Relaxed structures from a DFT study of CH2OH adsorbed on Si-terminated hexagonal MoSi2(10-11)

They can include metastable forms and reference structures, such as a clean host or a free molecule. Learned potentials proposed many of the starting structures, and made any amorphous part.

A slab (CH3Mo18OSi42), relaxed in rev-vdW-DF2 with the first 27 atoms held:
65
Lattice="10.3614 0 0 -1.1248 10.3002 0 0 0 22.5" pbc="T T F"
Si 4.466 0.665 6
Si 9.451 2.389 6.018
Si 7.545 4.098 6
Si 2.169 5.822 6.018
Si 0.262 7.532 6
Si 5.248 9.255 6.018
Si 1.502 1.751 6.596
Si 4.58 5.184 6.596
Si 7.659 8.617 6.596
Si 7.383 1.099 7.139
Mo 5.476 2.832 7.148
Si 0.1 4.532 7.139
Mo 8.555 6.265 7.148
Si 3.179 7.965 7.139
Mo 1.273 9.699 7.148
Mo 9.818 0.487 7.717
Mo 2.536 3.92 7.717
Mo 5.614 7.354 7.717
Si 3.408 1.566 8.296
Mo 8.417 3.292 8.287
Si 6.487 4.999 8.296
Mo 1.134 6.726 8.287
Si -0.796 8.433 8.296
Mo 4.213 10.159 8.287
Si 0.491 2.657 8.839
Si 3.57 6.09 8.839
Si 6.649 9.524 8.839
Si 1.39 0.368 9.391
Si 6.361 2.112 9.413
Si 4.464 3.806 9.368
Si 9.453 5.536 9.416
Si 7.554 7.236 9.373
Si 2.145 8.977 9.43
Si 4.543 8.334 10.03
Si 8.767 1.467 10.075
Si 1.483 4.914 10.085
Mo 2.344 2.556 10.473
Mo 5.422 5.99 10.48
Si 4.253 0.837 10.581
Si 7.347 4.25 10.565
Si 0.064 7.714 10.638
Mo 8.525 9.403 10.559
Mo 6.673 0.2 11.096
Mo 9.778 3.617 11.177
Mo 2.512 7.043 11.153
Mo 5.26 3.057 11.602
Mo 8.301 6.439 11.607
Mo 1.131 9.952 11.645
Si 0.303 1.256 11.816
Si 3.402 4.713 11.822
Si 6.359 8.138 11.817
Si 7.638 2.405 12.237
Si 0.362 5.826 12.22
Si 3.541 9.257 12.187
Si 8.532 0.08 12.819
Si 3.25 1.799 12.819
Si 1.457 3.432 12.813
Si 6.28 5.131 12.812
Si 4.561 6.874 12.861
Si 8.585 8.387 13.067
O 0.812 8.939 13.705
H 1.53 9.191 14.318
C -0.469 8.905 14.385
H -0.707 9.9 14.797
H -0.43 8.164 15.2

A slab (CH3Mo18OSi42), relaxed in rev-vdW-DF2 with the first 27 atoms held:
65
Lattice="10.3614 0 0 -1.1248 10.3002 0 0 0 22.5" pbc="T T F"
Si 4.466 0.665 6
Si 9.451 2.389 6.018
Si 7.545 4.098 6
Si 2.169 5.822 6.018
Si 0.262 7.532 6
Si 5.248 9.255 6.018
Si 1.502 1.751 6.596
Si 4.58 5.184 6.596
Si 7.659 8.617 6.596
Si 7.383 1.099 7.139
Mo 5.476 2.832 7.148
Si 0.1 4.532 7.139
Mo 8.555 6.265 7.148
Si 3.179 7.965 7.139
Mo 1.273 9.699 7.148
Mo 9.818 0.487 7.717
Mo 2.536 3.92 7.717
Mo 5.614 7.354 7.717
Si 3.408 1.566 8.296
Mo 8.417 3.292 8.287
Si 6.487 4.999 8.296
Mo 1.134 6.726 8.287
Si -0.796 8.433 8.296
Mo 4.213 10.159 8.287
Si 0.491 2.657 8.839
Si 3.57 6.09 8.839
Si 6.649 9.524 8.839
Si 1.391 0.371 9.386
Si 6.373 2.109 9.421
Si 4.462 3.804 9.38
Si 9.444 5.55 9.42
Si 7.544 7.239 9.376
Si 2.154 8.949 9.422
Si 8.765 1.469 10.062
Si 1.486 4.914 10.073
Si 4.573 8.338 10.079
Si 4.305 0.802 10.483
Mo 5.421 5.987 10.485
Mo 8.5 9.42 10.481
Mo 2.335 2.541 10.572
Si 7.344 4.276 10.577
Si 0.075 7.7 10.591
Mo 9.741 3.641 11.133
Mo 6.719 0.183 11.168
Mo 2.505 7.061 11.188
Mo 5.272 3.032 11.611
Mo 8.342 6.486 11.609
Mo 1.07 9.911 11.63
Si 0.27 1.255 11.795
Si 6.475 8.138 11.838
Si 3.394 4.695 11.857
Si 7.678 2.406 12.212
Si 3.489 9.263 12.23
Si 0.363 5.839 12.26
Si 3.532 1.518 12.728
Si 1.334 3.601 12.724
Si 8.789 0.013 12.845
Si 6.314 5.159 12.829
Si 4.576 6.871 12.839
Si 9.376 8.6 12.826
C 1.595 2.876 14.494
H 3.607 3.099 14.549
O 2.975 2.342 14.553
H 0.947 2.014 14.703
H 1.475 3.616 15.298

A slab (CH3Mo18OSi42), relaxed in rev-vdW-DF2 with the first 27 atoms held:
65
Lattice="10.3614 0 0 -1.1248 10.3002 0 0 0 22.5" pbc="T T F"
Si 4.466 0.665 6
Si 9.451 2.389 6.018
Si 7.545 4.098 6
Si 2.169 5.822 6.018
Si 0.262 7.532 6
Si 5.248 9.255 6.018
Si 1.502 1.751 6.596
Si 4.58 5.184 6.596
Si 7.659 8.617 6.596
Si 7.383 1.099 7.139
Mo 5.476 2.832 7.148
Si 0.1 4.532 7.139
Mo 8.555 6.265 7.148
Si 3.179 7.965 7.139
Mo 1.273 9.699 7.148
Mo 9.818 0.487 7.717
Mo 2.536 3.92 7.717
Mo 5.614 7.354 7.717
Si 3.408 1.566 8.296
Mo 8.417 3.292 8.287
Si 6.487 4.999 8.296
Mo 1.134 6.726 8.287
Si -0.796 8.433 8.296
Mo 4.213 10.159 8.287
Si 0.491 2.657 8.839
Si 3.57 6.09 8.839
Si 6.649 9.524 8.839
Si 1.386 0.374 9.377
Si 6.357 2.08 9.419
Si 4.47 3.805 9.381
Si 9.452 5.543 9.424
Si 7.542 7.235 9.382
Si 2.158 8.982 9.42
Si 8.774 1.472 10.079
Si 1.482 4.905 10.066
Si 4.56 8.347 10.07
Mo 2.344 2.557 10.484
Si 7.38 4.236 10.483
Mo 8.499 9.421 10.482
Si 4.278 0.825 10.592
Mo 5.414 5.972 10.575
Si 0.056 7.707 10.579
Mo 2.457 7.075 11.13
Mo 6.709 0.192 11.19
Mo 9.794 3.616 11.168
Mo 5.272 3.029 11.613
Mo 8.346 6.468 11.624
Mo 1.059 9.918 11.61
Si 0.314 1.27 11.836
Si 3.354 4.692 11.804
Si 6.488 8.144 11.826
Si 7.683 2.408 12.23
Si 0.392 5.838 12.215
Si 3.441 9.254 12.263
Si 6.605 4.936 12.744
Si 4.431 7.022 12.717
Si 8.787 0.007 12.841
Si 3.214 1.731 12.823
Si 1.497 3.448 12.844
Si 9.393 8.595 12.834
H 4.846 4.383 14.294
O 5.477 5.117 14.506
C 4.718 6.383 14.519
H 3.785 6.232 15.08
H 5.352 7.093 15.068

A slab (CH3Mo18OSi42), relaxed in rev-vdW-DF2 with the first 27 atoms held:
65
Lattice="10.3614 0 0 -1.1248 10.3002 0 0 0 22.5" pbc="T T F"
Si 4.466 0.665 6
Si 9.451 2.389 6.018
Si 7.545 4.098 6
Si 2.169 5.822 6.018
Si 0.262 7.532 6
Si 5.248 9.255 6.018
Si 1.502 1.751 6.596
Si 4.58 5.184 6.596
Si 7.659 8.617 6.596
Si 7.383 1.099 7.139
Mo 5.476 2.832 7.148
Si 0.1 4.532 7.139
Mo 8.555 6.265 7.148
Si 3.179 7.965 7.139
Mo 1.273 9.699 7.148
Mo 9.818 0.487 7.717
Mo 2.536 3.92 7.717
Mo 5.614 7.354 7.717
Si 3.408 1.566 8.296
Mo 8.417 3.292 8.287
Si 6.487 4.999 8.296
Mo 1.134 6.726 8.287
Si -0.796 8.433 8.296
Mo 4.213 10.159 8.287
Si 0.491 2.657 8.839
Si 3.57 6.09 8.839
Si 6.649 9.524 8.839
Si 1.383 0.368 9.379
Si 6.363 2.105 9.433
Si 4.466 3.806 9.372
Si 9.437 5.54 9.436
Si 7.548 7.242 9.366
Si 2.152 8.978 9.42
Si 8.768 1.488 10.092
Si 1.478 4.924 10.113
Si 4.562 8.351 10.074
Mo 2.337 2.556 10.471
Mo 5.412 5.992 10.48
Mo 8.499 9.428 10.464
Si 4.274 0.844 10.593
Si 7.348 4.28 10.584
Si 0.065 7.666 10.641
Mo 2.516 7.086 11.133
Mo 6.71 0.197 11.188
Mo 9.783 3.632 11.193
Mo 5.249 3.058 11.614
Mo 8.32 6.497 11.594
Mo 1.056 9.906 11.619
Si 0.318 1.271 11.835
Si 3.375 4.725 11.845
Si 6.465 8.147 11.803
Si 7.655 2.436 12.235
Si 3.466 9.27 12.215
Si 0.334 5.831 12.408
Si 8.786 0.014 12.822
Si 3.221 1.725 12.822
Si 1.499 3.421 12.799
Si 6.315 5.162 12.831
Si 4.558 6.876 12.819
Si 9.338 8.574 12.816
C 0.739 6.196 14.304
H 1.24 8.1 14.293
H 1.762 5.854 14.533
O 0.545 7.546 14.71
H 0.016 5.594 14.878

A slab (CH3Mo18OSi42), relaxed in rev-vdW-DF2 with the first 27 atoms held:
65
Lattice="10.3614 0 0 -1.1248 10.3002 0 0 0 22.5" pbc="T T F"
Si 4.466 0.665 6
Si 9.451 2.389 6.018
Si 7.545 4.098 6
Si 2.169 5.822 6.018
Si 0.262 7.532 6
Si 5.248 9.255 6.018
Si 1.502 1.751 6.596
Si 4.58 5.184 6.596
Si 7.659 8.617 6.596
Si 7.383 1.099 7.139
Mo 5.476 2.832 7.148
Si 0.1 4.532 7.139
Mo 8.555 6.265 7.148
Si 3.179 7.965 7.139
Mo 1.273 9.699 7.148
Mo 9.818 0.487 7.717
Mo 2.536 3.92 7.717
Mo 5.614 7.354 7.717
Si 3.408 1.566 8.296
Mo 8.417 3.292 8.287
Si 6.487 4.999 8.296
Mo 1.134 6.726 8.287
Si -0.796 8.433 8.296
Mo 4.213 10.159 8.287
Si 0.491 2.657 8.839
Si 3.57 6.09 8.839
Si 6.649 9.524 8.839
Si 1.392 0.372 9.368
Si 6.346 2.108 9.44
Si 4.474 3.803 9.385
Si 9.438 5.536 9.417
Si 7.545 7.241 9.363
Si 2.172 8.977 9.412
Si 8.745 1.475 10.051
Si 1.476 4.897 10.064
Si 4.563 8.352 10.082
Mo 5.425 5.999 10.47
Mo 8.491 9.425 10.479
Mo 2.373 2.538 10.552
Si 7.344 4.269 10.576
Si 0.057 7.68 10.554
Si 4.267 0.858 10.67
Mo 9.773 3.625 11.13
Mo 6.703 0.183 11.19
Mo 2.486 7.059 11.162
Mo 5.321 3.121 11.646
Mo 8.341 6.495 11.596
Mo 1.007 9.857 11.587
Si 0.216 1.264 11.826
Si 3.353 4.709 11.787
Si 6.477 8.144 11.814
Si 7.715 2.4 12.214
Si 0.362 5.843 12.23
Si 3.43 9.239 12.209
Si 1.355 3.508 12.848
Si 6.366 5.263 12.796
Si 4.509 6.848 12.813
Si 9.363 8.562 12.807
Si 8.77 -0.001 12.864
Si 2.494 1.474 13.048
O 4.844 2.746 13.946
H 4.48 3.609 14.228
C 3.922 1.693 14.331
H 4.52 0.769 14.351
H 3.538 1.887 15.345

A slab (CH3Mo18OSi42), relaxed in rev-vdW-DF2 with the first 27 atoms held:
65
Lattice="10.3614 0 0 -1.1248 10.3002 0 0 0 22.5" pbc="T T F"
Si 4.466 0.665 6
Si 9.451 2.389 6.018
Si 7.545 4.098 6
Si 2.169 5.822 6.018
Si 0.262 7.532 6
Si 5.248 9.255 6.018
Si 1.502 1.751 6.596
Si 4.58 5.184 6.596
Si 7.659 8.617 6.596
Si 7.383 1.099 7.139
Mo 5.476 2.832 7.148
Si 0.1 4.532 7.139
Mo 8.555 6.265 7.148
Si 3.179 7.965 7.139
Mo 1.273 9.699 7.148
Mo 9.818 0.487 7.717
Mo 2.536 3.92 7.717
Mo 5.614 7.354 7.717
Si 3.408 1.566 8.296
Mo 8.417 3.292 8.287
Si 6.487 4.999 8.296
Mo 1.134 6.726 8.287
Si -0.796 8.433 8.296
Mo 4.213 10.159 8.287
Si 0.491 2.657 8.839
Si 3.57 6.09 8.839
Si 6.649 9.524 8.839
Si 1.388 0.368 9.391
Si 6.362 2.113 9.414
Si 4.464 3.808 9.369
Si 9.452 5.534 9.415
Si 7.553 7.237 9.372
Si 2.147 8.976 9.429
Si 4.544 8.335 10.033
Si 8.769 1.469 10.078
Si 1.486 4.916 10.091
Mo 2.343 2.555 10.472
Mo 5.416 5.992 10.482
Si 4.257 0.841 10.577
Si 7.347 4.251 10.567
Si 0.06 7.711 10.627
Mo 8.524 9.403 10.558
Mo 6.675 0.203 11.096
Mo 9.783 3.619 11.184
Mo 2.506 7.048 11.164
Mo 5.261 3.057 11.601
Mo 8.299 6.439 11.604
Mo 1.135 9.949 11.643
Si 0.306 1.251 11.82
Si 3.403 4.713 11.835
Si 6.357 8.14 11.831
Si 7.639 2.407 12.24
Si 0.363 5.835 12.226
Si 3.543 9.266 12.187
Si 8.535 0.081 12.82
Si 3.258 1.783 12.818
Si 1.478 3.427 12.815
Si 6.277 5.133 12.812
Si 4.556 6.879 12.869
Si 8.575 8.383 13.073
H 1.164 7.989 13.503
O 0.865 8.915 13.7
C -0.429 8.869 14.354
H -0.603 9.88 14.749
H -0.388 8.156 15.194
